Relaxed point defects in InNb3O9 (P21)

Each is one defect in a periodic cell, named by the atoms that it adds and removes. Nearby atoms may have rearranged, and its site needn't be the most stable one. Unless it was free, the lattice is the bulk crystal's, which may come from another functional.

Nb in place of one In atom (In7Nb25O72, charge +2), loosely relaxed in r2SCAN:
104
Lattice="-0.1992 7.496 8.2629 0.1992 7.496 -8.2629 -10.1899 7.496 0.0517" pbc="T T T"
O -3.232 9.622 -7.273
O -0.496 8.53 -6.336
Nb -2.228 9.328 -5.768
Nb -7.384 12.942 -5.744
O -8.212 14.822 -5.649
O -6.596 11.111 -5.307
O -1.464 11.054 -5.34
Nb -9.968 14.809 -4.616
O -3.659 9.564 -4.365
O -8.864 12.639 -4.362
O -8.896 17.024 -4.358
O -3.685 12.517 -4.341
O -1.118 5.972 -3.883
O -1.146 8.619 -3.89
O -6.286 8.83 -3.856
O -6.358 13.425 -3.87
O -6.426 16.206 -3.887
In -0.024 3.615 -3.643
In -5.118 11.083 -3.601
In -0.025 11.168 -3.648
O -8.724 14.828 -2.965
O -3.419 7.326 -2.9
O -3.415 14.834 -2.87
O -1.913 11.038 -2.604
O -7.063 11.122 -2.593
Nb -2.638 5.608 -2.479
Nb -7.666 9.231 -2.46
Nb -2.588 9.205 -2.465
Nb -7.764 13.11 -2.469
Nb -2.643 13.107 -2.485
Nb -7.71 16.743 -2.454
O -4.297 4.859 -1.783
O -4.304 9.658 -1.75
O -9.417 12.326 -1.769
O -4.314 12.324 -1.799
O -9.421 9.665 -1.718
O -9.451 17.179 -1.73
O -9.387 19.847 -1.745
O -1.639 5.895 -0.962
O -6.761 13.406 -0.964
O -6.797 16.138 -0.965
O -6.729 5.895 -0.949
O -1.697 8.648 -0.943
O -6.768 8.687 -0.943
O -1.657 13.383 -0.946
O -4.449 7.228 -0.188
O -9.539 14.722 -0.176
O -4.468 14.729 -0.217
Nb -0.057 5.165 0.038
Nb -10.111 8.941 0.003
Nb -5.04 8.922 0.034
Nb -5.153 12.677 0.027
Nb -0.028 12.677 -0.012
Nb -10.15 16.414 0.035
Nb -5.055 16.427 -0.005
Nb -5.135 5.178 0.05
O -5.741 10.981 0.242
O -0.649 3.464 0.271
O -0.642 10.996 0.255
O -5.744 18.475 0.252
O -3.408 4.901 0.99
O -8.538 9.647 1.01
O -3.454 9.648 1.01
O -8.488 12.412 0.996
O -3.398 12.411 0.953
O -8.539 17.152 1.002
O -8.488 19.922 0.997
O -5.87 5.948 1.803
O -0.76 5.909 1.785
O -5.913 8.58 1.838
O -0.789 8.592 1.818
O -5.847 13.42 1.799
O -5.884 16.106 1.836
O -0.697 13.481 1.879
Nb -2.511 5.459 2.516
Nb -7.56 9.379 2.55
Nb -2.453 9.365 2.534
Nb -7.592 12.981 2.51
Nb -2.494 12.959 2.462
Nb -7.562 16.853 2.524
O -3.152 7.318 2.628
O -8.245 14.837 2.647
O -3.156 14.811 2.573
O -6.774 11.082 2.948
O -1.659 11.094 2.921
In -5.039 14.898 3.645
In -5.05 7.406 3.676
In -10.162 14.882 3.682
O -3.946 9.593 3.914
O -8.937 12.536 3.945
O -3.799 12.536 3.909
O -9.011 17.104 3.93
O -1.371 5.833 4.394
O -1.435 8.786 4.386
O -6.434 13.339 4.411
In -5.312 11.178 4.65
O -8.699 14.852 5.395
O -7.234 11.061 5.684
O -2.118 11.093 5.663
Nb -2.786 9.227 5.806
Nb -7.912 13.136 5.783
O -4.535 9.689 6.509
O -1.896 8.679 7.341
O -9.754 14.727 8.091

Nb in place of one In atom (In7Nb25O72, charge +3, atomic moments summing to 0.9 μB), loosely relaxed in r2SCAN:
104
Lattice="-0.1992 7.496 8.2629 0.1992 7.496 -8.2629 -10.1899 7.496 0.0517" pbc="T T T"
O -3.238 9.62 -7.265
O -0.495 8.389 -6.341
Nb -2.269 9.314 -5.751
Nb -7.373 12.942 -5.736
O -8.188 14.829 -5.611
O -1.437 11.005 -5.369
O -6.598 11.115 -5.299
Nb -9.925 14.797 -4.534
O -3.667 9.56 -4.378
O -3.668 12.49 -4.344
O -8.873 12.663 -4.35
O -8.911 16.999 -4.347
O -1.124 5.948 -3.866
O -1.145 8.601 -3.884
O -6.275 8.832 -3.854
O -6.351 13.437 -3.858
In -0.03 11.168 -3.669
In -0.02 3.626 -3.646
In -5.116 11.084 -3.599
O -3.423 7.317 -2.908
O -8.701 14.827 -2.916
O -3.41 14.827 -2.885
O -1.916 11.026 -2.611
O -7.062 11.124 -2.588
Nb -2.639 5.601 -2.458
Nb -7.643 9.214 -2.486
Nb -2.583 9.19 -2.456
Nb -7.737 13.086 -2.453
Nb -2.645 13.097 -2.486
Nb -7.709 16.744 -2.444
O -4.305 4.85 -1.788
O -9.427 9.687 -1.762
O -4.309 9.658 -1.761
O -9.416 12.338 -1.755
O -4.317 12.324 -1.798
O -9.388 19.836 -1.781
O -9.455 17.18 -1.727
O -6.805 16.139 -0.952
O -6.738 5.893 -0.946
O -1.656 5.899 -0.943
O -6.783 8.7 -0.938
O -1.707 8.658 -0.925
O -6.76 13.414 -0.942
O -1.667 13.395 -0.941
O -4.46 7.234 -0.193
O -9.559 14.728 -0.162
O -4.463 14.73 -0.215
Nb -10.088 8.967 -0.085
Nb -0.06 5.163 0.036
Nb -5.042 8.931 0.03
Nb -5.15 12.682 0.031
Nb -10.144 16.43 0.033
Nb -5.061 16.425 -0.011
Nb -10.186 20.184 -0.047
Nb -5.133 5.177 0.052
O -5.741 10.986 0.247
O -0.643 3.452 0.269
O -0.634 11.031 0.251
O -5.747 18.478 0.253
O -3.408 4.896 0.99
O -8.584 9.641 1.035
O -3.454 9.646 1.015
O -8.491 12.411 0.99
O -3.396 12.411 0.967
O -8.54 17.174 0.994
O -8.525 19.956 1.018
O -0.759 5.903 1.795
O -5.869 5.954 1.807
O -5.919 8.587 1.838
O -0.782 8.602 1.825
O -5.841 13.423 1.809
O -5.881 16.11 1.838
O -0.687 13.627 1.901
Nb -2.512 5.464 2.513
Nb -7.567 9.366 2.548
Nb -2.44 9.364 2.527
Nb -2.547 12.933 2.506
Nb -7.592 12.973 2.499
Nb -7.569 16.853 2.511
O -3.151 7.32 2.619
O -8.234 14.842 2.644
O -3.161 14.8 2.581
O -1.622 11.132 2.889
O -6.79 11.081 2.958
In -5.051 14.893 3.633
In -5.055 7.416 3.67
In -10.158 14.864 3.674
O -3.925 9.602 3.908
O -8.939 12.549 3.936
O -3.826 12.517 3.905
O -8.999 17.115 3.923
O -1.371 5.811 4.388
O -6.611 8.737 4.39
O -1.431 8.784 4.379
O -6.429 13.347 4.413
In -5.325 11.135 4.661
O -8.697 14.856 5.391
O -7.247 11.069 5.689
O -2.124 11.092 5.653
Nb -2.785 9.22 5.798
Nb -7.88 13.14 5.763
O -4.538 9.681 6.499
O -1.905 8.685 7.348
O -9.75 14.737 8.045

Nb in place of one In atom (In7Nb25O72, charge +1, atomic moments summing to 0.9 μB), loosely relaxed in r2SCAN:
104
Lattice="-0.1992 7.496 8.2629 0.1992 7.496 -8.2629 -10.1899 7.496 0.0517" pbc="T T T"
O -3.238 9.621 -7.26
O -0.517 8.548 -6.38
Nb -7.375 12.971 -5.762
Nb -2.23 9.34 -5.745
O -8.115 14.821 -5.681
O -6.601 11.112 -5.313
O -1.459 11.062 -5.34
Nb -9.967 14.803 -4.645
O -3.689 9.585 -4.364
O -8.859 12.664 -4.371
O -8.885 17.012 -4.371
O -3.67 12.516 -4.338
O -1.131 5.912 -3.863
O -1.175 8.669 -3.887
O -6.302 8.825 -3.859
O -6.309 13.394 -3.863
In -0.027 3.632 -3.627
In -5.13 11.105 -3.602
In -0.031 11.144 -3.634
O -3.431 7.324 -2.901
O -8.666 14.823 -2.922
O -3.419 14.828 -2.873
O -1.924 11.048 -2.596
O -7.071 11.118 -2.587
Nb -2.639 5.606 -2.491
Nb -7.674 9.229 -2.456
Nb -2.58 9.202 -2.491
Nb -7.747 13.136 -2.47
Nb -2.64 13.101 -2.483
Nb -7.716 16.709 -2.467
O -4.304 4.848 -1.782
O -4.311 9.664 -1.758
O -9.411 12.33 -1.765
O -4.312 12.329 -1.786
O -9.431 9.667 -1.727
O -9.451 17.18 -1.734
O -9.395 19.846 -1.746
O -1.649 5.89 -0.962
O -1.702 8.65 -0.95
O -6.748 13.407 -0.951
O -6.793 16.142 -0.964
O -6.728 5.898 -0.944
O -6.77 8.684 -0.941
O -1.649 13.385 -0.949
O -4.444 7.229 -0.194
O -9.549 14.723 -0.167
O -4.464 14.733 -0.206
Nb -5.129 5.179 0.048
Nb -0.053 5.169 0.016
Nb -10.124 8.939 0.013
Nb -5.03 8.93 0.017
Nb -5.143 12.684 0.042
Nb -0.034 12.676 0.015
Nb -10.157 16.419 0.021
Nb -5.057 16.434 -0.003
O -5.731 10.984 0.248
O -0.648 3.469 0.252
O -0.644 10.987 0.25
O -5.741 18.474 0.255
O -3.402 4.898 0.987
O -8.535 9.656 0.993
O -3.447 9.655 1.003
O -8.495 12.413 1.004
O -3.397 12.431 0.988
O -8.545 17.145 1.001
O -8.474 19.896 0.983
O -5.845 5.947 1.801
O -0.76 5.915 1.787
O -5.894 8.592 1.828
O -0.79 8.595 1.815
O -5.854 13.43 1.815
O -5.894 16.107 1.831
O -0.681 13.455 1.861
Nb -2.506 5.465 2.51
Nb -7.561 9.356 2.533
Nb -2.448 9.372 2.529
Nb -7.599 12.971 2.521
Nb -2.49 12.983 2.507
Nb -7.569 16.86 2.527
O -3.151 7.321 2.62
O -3.173 14.821 2.599
O -8.249 14.836 2.65
O -6.786 11.078 2.943
O -1.654 11.096 2.927
In -5.063 14.891 3.647
In -5.05 7.4 3.666
In -10.161 14.873 3.679
O -3.937 9.588 3.911
O -8.954 12.532 3.949
O -3.83 12.514 3.916
O -9.018 17.119 3.93
O -1.371 5.836 4.393
O -6.584 8.741 4.379
O -1.434 8.78 4.383
O -6.452 13.337 4.417
In -5.333 11.151 4.651
O -8.705 14.849 5.396
O -7.252 11.055 5.685
O -2.131 11.079 5.673
Nb -2.789 9.218 5.799
Nb -7.926 13.122 5.798
O -4.538 9.683 6.507
O -1.896 8.668 7.332
O -9.75 14.726 8.087

In in place of one O atom (In9Nb24O71, charge +1), loosely relaxed in r2SCAN:
104
Lattice="-0.1992 7.496 8.2629 0.1992 7.496 -8.2629 -10.1899 7.496 0.0517" pbc="T T T"
O -3.194 9.648 -7.315
O -0.567 8.622 -6.419
Nb -2.239 9.402 -5.734
Nb -7.409 12.958 -5.748
O -8.019 14.8 -5.66
O -1.648 11.159 -5.485
O -6.52 11.111 -5.309
In -9.93 14.872 -4.572
O -3.74 9.567 -4.36
O -3.74 12.543 -4.414
O -8.762 12.527 -4.323
O -8.721 16.896 -4.322
O -1.21 5.889 -3.897
O -6.316 8.814 -3.858
O -1.236 8.817 -3.845
O -6.282 13.357 -3.832
In -0.037 3.618 -3.645
In -5.129 11.099 -3.608
In -0.104 10.667 -3.052
O -3.479 7.295 -2.896
O -3.446 14.837 -2.919
O -8.483 14.802 -2.823
Nb -2.576 13.067 -2.59
Nb -2.651 5.509 -2.517
O -7.028 11.071 -2.549
O -2.148 11.055 -2.541
Nb -2.732 9.098 -2.442
Nb -7.673 9.208 -2.419
Nb -7.682 13.071 -2.446
Nb -7.571 16.62 -2.434
O -4.348 12.373 -1.868
O -4.422 9.682 -1.753
O -9.399 12.312 -1.798
O -9.431 9.655 -1.743
O -9.36 19.872 -1.727
O -9.296 17.059 -1.583
O -1.667 5.912 -1.005
O -1.644 8.682 -0.995
O -1.611 13.388 -1.049
O -6.792 5.984 -0.879
O -6.811 8.695 -0.868
O -6.776 13.343 -0.851
O -6.726 16.083 -0.908
O -9.544 7.232 -0.16
O -4.466 7.254 -0.214
O -4.412 14.73 -0.245
Nb -0.071 5.167 -0.091
Nb -5.019 12.664 -0.077
O -9.535 14.676 -0.118
Nb -5.175 5.169 0.025
Nb -10.144 8.929 0.041
Nb -4.968 16.44 0.02
Nb -5.065 8.939 0.062
Nb -0.083 12.703 0.066
Nb -10.154 16.364 0.142
O -0.646 3.465 0.187
O -0.62 10.965 0.157
O -5.787 18.464 0.203
O -5.708 11.021 0.294
O -3.446 4.902 0.855
O -3.319 12.401 0.918
O -8.563 9.669 1.037
O -3.424 9.674 0.958
O -8.554 17.152 1.036
O -8.512 19.88 1.009
O -8.665 12.41 1.223
O -0.883 5.85 1.684
O -5.845 5.913 1.802
O -0.754 13.442 1.785
O -5.63 13.491 1.782
O -5.803 16.157 1.834
O -5.863 8.589 1.866
O -0.808 8.567 1.854
Nb -2.676 5.553 2.418
Nb -7.337 13.115 2.406
O -3.24 7.394 2.547
Nb -7.552 9.35 2.547
Nb -2.492 9.435 2.534
Nb -2.536 13.007 2.497
O -8.068 14.892 2.53
Nb -7.495 16.9 2.519
O -3.16 14.835 2.589
O -6.828 11.126 2.939
O -1.63 11.114 2.891
In -9.943 12.164 3.22
In -5.085 7.339 3.656
In -5.033 14.97 3.658
In -10.062 15.074 3.723
O -3.909 9.66 3.886
O -3.875 12.501 3.873
O -9.003 17.073 3.914
O -1.475 5.955 4.264
O -6.56 13.336 4.332
O -6.424 8.801 4.419
O -1.445 8.849 4.376
In -5.365 11.113 4.636
O -8.64 14.824 5.426
O -7.285 11.081 5.674
O -2.155 11.078 5.678
Nb -2.825 9.152 5.791
Nb -7.905 13.088 5.877
O -4.593 12.369 6.409
O -4.542 9.716 6.49
O -1.888 8.651 7.305

In in place of one O atom (In9Nb24O71, charge +3), loosely relaxed in r2SCAN:
104
Lattice="-0.1992 7.496 8.2629 0.1992 7.496 -8.2629 -10.1899 7.496 0.0517" pbc="T T T"
O -3.233 9.636 -7.288
O -0.59 8.613 -6.499
O -8.029 14.77 -5.766
Nb -2.292 9.352 -5.726
Nb -7.35 12.799 -5.671
O -1.462 11.068 -5.36
O -6.527 11.009 -5.291
In -9.928 14.877 -4.644
O -3.73 9.587 -4.356
O -8.745 12.505 -4.299
O -3.633 12.52 -4.35
O -8.824 17.076 -4.336
O -1.16 5.842 -3.895
O -1.232 8.759 -3.906
O -6.261 13.338 -3.858
O -6.338 8.726 -3.842
In -0.05 3.648 -3.635
In -5.082 11.132 -3.577
In -0.049 11.121 -3.649
O -3.42 7.321 -2.9
O -8.528 14.828 -2.894
O -3.423 14.818 -2.904
O -1.931 11.053 -2.567
Nb -2.625 5.608 -2.511
Nb -2.566 9.195 -2.484
Nb -7.664 9.257 -2.491
O -7 11.073 -2.548
Nb -7.719 13.123 -2.462
Nb -2.633 13.115 -2.506
Nb -7.693 16.685 -2.439
O -4.34 9.649 -1.774
O -4.285 12.329 -1.789
O -9.402 9.674 -1.656
O -9.389 12.344 -1.738
O -9.427 17.181 -1.708
O -9.387 19.827 -1.699
O -1.631 5.916 -0.973
O -1.657 8.605 -0.967
O -1.587 13.443 -0.992
O -6.816 5.918 -0.881
O -6.846 8.624 -0.879
O -6.73 13.388 -0.937
O -6.788 16.139 -0.928
O -4.482 7.225 -0.21
O -9.455 14.734 -0.188
O -4.443 14.72 -0.209
Nb -0.187 1.897 0.02
Nb -5.105 5.154 0.038
Nb -4.993 8.951 -0.002
Nb -0.149 12.574 -0.001
Nb -5.124 12.664 0.037
Nb -10.16 12.933 0.049
Nb -5.036 16.416 -0.006
Nb -10.16 16.473 0.048
In -8.348 7.293 0.139
O -0.755 3.618 0.238
O -0.752 10.881 0.248
O -5.741 10.972 0.239
O -5.745 18.464 0.242
O -3.405 4.9 0.979
O -8.579 9.616 1.047
O -3.431 9.63 0.988
O -8.514 12.357 1.02
O -3.382 12.395 0.965
O -8.552 17.163 1.032
O -8.539 19.929 1.033
O -0.751 13.418 1.727
O -5.879 5.914 1.787
O -0.739 5.958 1.77
O -5.916 8.588 1.802
O -0.764 8.571 1.796
O -5.852 13.421 1.8
O -5.88 16.067 1.841
Nb -2.486 5.461 2.498
Nb -2.432 9.35 2.521
Nb -7.578 12.954 2.508
Nb -2.502 12.962 2.495
Nb -7.55 16.776 2.535
O -3.143 7.311 2.606
Nb -7.533 9.407 2.588
O -8.269 14.804 2.649
O -3.147 14.814 2.602
O -1.65 11.072 2.908
O -6.726 11.106 2.954
In -5.067 7.378 3.609
In -5.043 14.865 3.655
In -10.14 14.865 3.754
O -3.908 9.571 3.898
O -3.847 12.511 3.905
O -8.941 12.51 3.955
O -9.006 17.073 3.98
O -1.351 5.82 4.383
O -6.544 8.763 4.379
O -1.424 8.772 4.367
O -6.456 13.349 4.412
In -5.292 11.107 4.675
O -8.707 14.792 5.478
O -7.208 11.053 5.701
O -2.138 11.056 5.688
Nb -7.899 13.033 5.732
Nb -2.797 9.2 5.761
O -4.529 9.662 6.497
O -4.516 12.349 6.464
O -1.834 8.589 7.264

In in place of one O atom (In9Nb24O71, charge +5), loosely relaxed in r2SCAN:
104
Lattice="-0.1992 7.496 8.2629 0.1992 7.496 -8.2629 -10.1899 7.496 0.0517" pbc="T T T"
O -3.247 9.63 -7.313
O -0.602 8.612 -6.524
Nb -2.292 9.346 -5.762
Nb -7.393 12.701 -5.616
O -8.008 14.765 -5.627
O -1.485 11.067 -5.354
O -6.533 10.992 -5.313
In -9.946 14.839 -4.691
O -3.716 9.556 -4.362
O -8.875 17.158 -4.38
O -8.81 12.439 -4.333
O -3.668 12.518 -4.337
O -1.165 5.844 -3.899
O -6.342 8.731 -3.859
O -1.215 8.732 -3.926
O -6.326 13.327 -3.934
In -0.071 3.559 -3.595
In -5.075 11.075 -3.567
In -0.076 11.199 -3.641
O -3.406 7.314 -2.868
O -8.539 14.832 -2.905
O -3.437 14.818 -2.907
O -7.012 11.079 -2.573
O -1.943 11.059 -2.567
Nb -2.583 5.604 -2.54
Nb -7.663 9.246 -2.489
Nb -2.498 9.176 -2.529
Nb -2.67 13.111 -2.476
Nb -7.763 13.111 -2.446
Nb -7.744 16.691 -2.412
O -4.3 9.677 -1.815
O -4.316 12.336 -1.794
O -9.407 9.688 -1.667
O -9.409 12.355 -1.726
O -9.444 17.197 -1.701
O -9.389 19.85 -1.693
O -1.632 5.898 -0.958
O -1.645 8.614 -0.957
O -1.566 13.447 -0.994
O -6.738 5.905 -0.939
O -6.764 8.639 -0.938
O -6.76 13.399 -0.95
O -6.816 16.146 -0.93
O -4.544 7.255 -0.167
O -4.463 14.713 -0.23
Nb -4.864 9.052 -0.054
O -9.439 14.752 -0.147
Nb -0.161 1.94 0.016
Nb -5.01 5.099 -0.009
Nb -0.149 12.559 0.003
Nb -5.149 12.68 0.039
Nb -5.057 16.409 0
Nb -10.174 12.987 0.081
Nb -10.184 16.481 0.095
O -5.738 10.963 0.219
O -5.75 18.458 0.237
O -0.754 3.617 0.274
O -0.76 10.899 0.274
In -7.376 7.277 0.56
O -8.559 9.183 0.917
O -3.403 12.401 0.942
O -8.544 20.326 0.913
O -3.387 4.872 1.002
O -3.376 9.673 0.998
O -8.551 12.271 1.041
O -8.575 17.255 1.051
O -5.974 5.934 1.702
O -5.981 8.593 1.735
O -0.77 13.439 1.714
O -0.754 5.966 1.781
O -0.771 8.575 1.809
O -5.883 13.422 1.776
O -5.899 16.053 1.832
Nb -2.507 5.471 2.542
Nb -7.6 12.95 2.494
Nb -2.523 12.956 2.473
Nb -7.577 16.717 2.518
O -3.172 7.315 2.613
Nb -7.598 9.432 2.648
Nb -2.443 9.353 2.58
O -8.305 14.803 2.622
O -3.155 14.809 2.597
O -6.748 11.105 2.92
O -1.663 11.078 2.924
In -5.109 7.386 3.582
In -5.03 14.862 3.686
In -10.147 14.86 3.795
O -3.934 9.573 3.908
O -3.857 12.525 3.9
O -8.956 12.547 3.954
O -9.005 17.046 3.976
O -6.592 8.794 4.314
O -1.377 5.817 4.386
O -1.428 8.784 4.383
O -6.474 13.345 4.379
In -5.308 11.123 4.665
O -8.728 14.799 5.522
O -7.227 11.047 5.678
O -2.16 11.037 5.7
Nb -7.905 13.047 5.736
Nb -2.823 9.177 5.806
O -4.498 12.325 6.444
O -4.552 9.653 6.498
O -1.794 8.59 7.271

In in place of one O atom (In9Nb24O71, charge -1), loosely relaxed in r2SCAN:
104
Lattice="-0.1992 7.496 8.2629 0.1992 7.496 -8.2629 -10.1899 7.496 0.0517" pbc="T T T"
O -3.146 9.673 -7.344
O -0.548 8.618 -6.423
Nb -7.383 12.861 -5.758
Nb -2.243 9.381 -5.74
O -8.013 14.778 -5.672
O -1.672 11.136 -5.44
O -6.541 11.083 -5.306
In -9.934 14.811 -4.609
O -3.718 9.54 -4.36
O -8.797 12.525 -4.372
O -3.833 12.498 -4.391
O -8.735 16.91 -4.33
O -1.188 5.88 -3.892
O -6.334 13.37 -3.862
O -1.201 8.818 -3.838
O -6.27 8.858 -3.826
In -0.051 3.596 -3.647
In -5.164 11.033 -3.563
In -0.096 10.684 -3.215
O -3.448 7.282 -2.901
O -3.484 14.827 -2.913
O -8.525 14.804 -2.839
Nb -2.604 5.463 -2.527
O -2.116 11.032 -2.536
O -7.07 11.075 -2.533
Nb -7.725 13.043 -2.472
Nb -2.705 12.975 -2.484
Nb -2.712 9.061 -2.442
Nb -7.676 9.176 -2.401
Nb -7.608 16.583 -2.432
O -9.477 12.312 -1.853
O -9.438 9.64 -1.757
O -4.406 9.677 -1.77
O -4.427 12.383 -1.804
O -9.338 19.908 -1.762
O -9.34 17.096 -1.632
O -1.678 5.937 -1.004
O -1.664 8.683 -0.972
O -1.639 13.398 -1.03
O -6.763 6.003 -0.877
O -6.804 13.443 -0.937
O -6.748 16.143 -0.883
O -6.808 8.719 -0.839
O -4.44 14.785 -0.253
O -9.542 7.246 -0.172
O -4.447 7.287 -0.205
Nb -0.072 5.17 -0.086
O -9.566 14.706 -0.132
Nb -5.118 5.223 0.03
Nb -10.163 8.942 0.041
Nb -0.072 12.718 0.013
Nb -4.967 16.506 0.023
Nb -5.063 8.986 0.072
O -0.613 10.985 0.137
Nb -5.202 12.777 0.111
Nb -10.159 16.405 0.126
O -0.642 3.453 0.178
O -5.77 18.521 0.179
O -5.666 11.004 0.302
O -3.438 4.899 0.891
O -3.348 12.418 0.927
O -8.555 9.666 1.018
O -3.418 9.699 0.961
O -8.615 12.443 1.044
O -8.556 17.155 1.045
O -8.5 19.894 0.972
O -0.947 5.802 1.657
O -5.845 5.941 1.804
O -0.84 8.598 1.815
O -0.738 13.43 1.763
O -5.728 16.264 1.824
O -5.858 8.599 1.874
O -5.457 13.608 1.985
Nb -7.252 12.935 2.279
Nb -2.703 5.528 2.507
Nb -7.594 9.263 2.538
Nb -2.507 9.431 2.537
Nb -2.54 12.995 2.466
O -7.867 14.854 2.5
Nb -7.497 16.773 2.513
O -3.251 7.389 2.571
O -3.083 14.846 2.613
O -6.809 11.078 2.924
O -1.623 11.105 2.88
In -9.908 12.444 3.302
In -5.116 7.324 3.651
In -5.035 14.922 3.682
In -10.064 15.112 3.744
O -3.935 9.651 3.886
O -3.822 12.454 3.888
O -8.995 17.064 3.921
O -1.62 5.871 4.307
O -6.456 8.781 4.431
O -1.459 8.884 4.384
O -6.462 13.274 4.374
In -5.359 11.132 4.655
O -8.523 14.819 5.445
O -7.289 11.051 5.672
O -2.161 11.052 5.696
Nb -2.867 9.094 5.782
Nb -7.822 13.059 5.868
O -4.567 12.403 6.428
O -4.551 9.762 6.464
O -1.892 8.64 7.29

In in place of one O atom (In9Nb24O71, charge +4, atomic moments summing to 0.7 μB), loosely relaxed in r2SCAN:
104
Lattice="-0.1992 7.496 8.2629 0.1992 7.496 -8.2629 -10.1899 7.496 0.0517" pbc="T T T"
O -3.243 9.636 -7.298
O -0.591 8.61 -6.514
Nb -2.285 9.338 -5.752
O -8.043 14.767 -5.701
Nb -7.345 12.717 -5.637
O -1.476 11.066 -5.358
O -6.511 10.986 -5.295
In -9.937 14.849 -4.666
O -3.719 9.564 -4.36
O -8.772 12.482 -4.307
O -3.658 12.521 -4.341
O -8.842 17.121 -4.348
O -1.16 5.834 -3.894
O -6.34 8.717 -3.854
O -1.219 8.744 -3.913
O -6.291 13.334 -3.894
In -0.064 3.618 -3.625
In -5.065 11.089 -3.552
In -0.062 11.154 -3.645
O -3.409 7.316 -2.887
O -8.529 14.835 -2.897
O -3.429 14.818 -2.904
O -7.003 11.076 -2.561
O -1.94 11.055 -2.57
Nb -2.605 5.604 -2.524
Nb -2.531 9.183 -2.509
Nb -7.664 9.255 -2.505
Nb -7.742 13.121 -2.454
Nb -2.648 13.114 -2.486
Nb -7.724 16.694 -2.421
O -4.325 9.658 -1.796
O -4.297 12.332 -1.788
O -9.401 9.668 -1.655
O -9.399 12.35 -1.726
O -9.436 17.196 -1.705
O -9.383 19.846 -1.694
O -1.635 5.908 -0.961
O -1.654 8.613 -0.959
O -1.572 13.45 -0.994
O -6.777 5.918 -0.912
O -6.802 8.633 -0.92
O -6.746 13.396 -0.942
O -6.803 16.147 -0.928
O -4.483 7.235 -0.198
O -9.454 14.749 -0.167
O -4.452 14.721 -0.222
Nb -0.154 1.919 0.019
Nb -5.071 5.136 0.017
Nb -4.94 8.982 -0.031
Nb -0.133 12.572 -0.001
Nb -5.138 12.671 0.036
Nb -5.043 16.418 -0.012
Nb -10.169 12.969 0.062
Nb -10.183 16.484 0.078
O -0.756 3.61 0.246
O -0.757 10.903 0.248
O -5.742 10.972 0.23
O -5.751 18.464 0.24
In -7.863 7.292 0.396
O -3.412 4.887 1
O -8.562 9.471 1.002
O -3.427 9.651 1.002
O -8.535 12.321 1.032
O -3.393 12.4 0.953
O -8.563 17.204 1.039
O -8.537 20.058 0.994
O -5.964 5.954 1.716
O -6.001 8.563 1.724
O -0.757 13.435 1.719
O -0.751 5.962 1.778
O -0.775 8.578 1.798
O -5.867 13.431 1.788
O -5.889 16.06 1.833
Nb -2.499 5.457 2.523
Nb -7.584 12.95 2.498
Nb -2.506 12.953 2.48
Nb -7.564 16.727 2.518
O -3.165 7.311 2.61
Nb -2.453 9.348 2.553
Nb -7.544 9.434 2.637
O -8.294 14.804 2.633
O -3.142 14.81 2.597
O -6.716 11.117 2.941
O -1.66 11.072 2.91
In -5.095 7.371 3.585
In -5.027 14.858 3.663
In -10.15 14.856 3.773
O -3.925 9.573 3.902
O -3.853 12.524 3.902
O -8.946 12.525 3.954
O -9.004 17.07 3.977
O -6.56 8.773 4.345
O -1.366 5.814 4.385
O -1.428 8.774 4.372
O -6.466 13.357 4.395
In -5.288 11.114 4.686
O -8.724 14.797 5.489
O -2.149 11.045 5.689
O -7.214 11.052 5.687
Nb -7.901 13.049 5.728
Nb -2.801 9.179 5.789
O -4.537 9.662 6.495
O -4.51 12.34 6.458
O -1.814 8.593 7.273
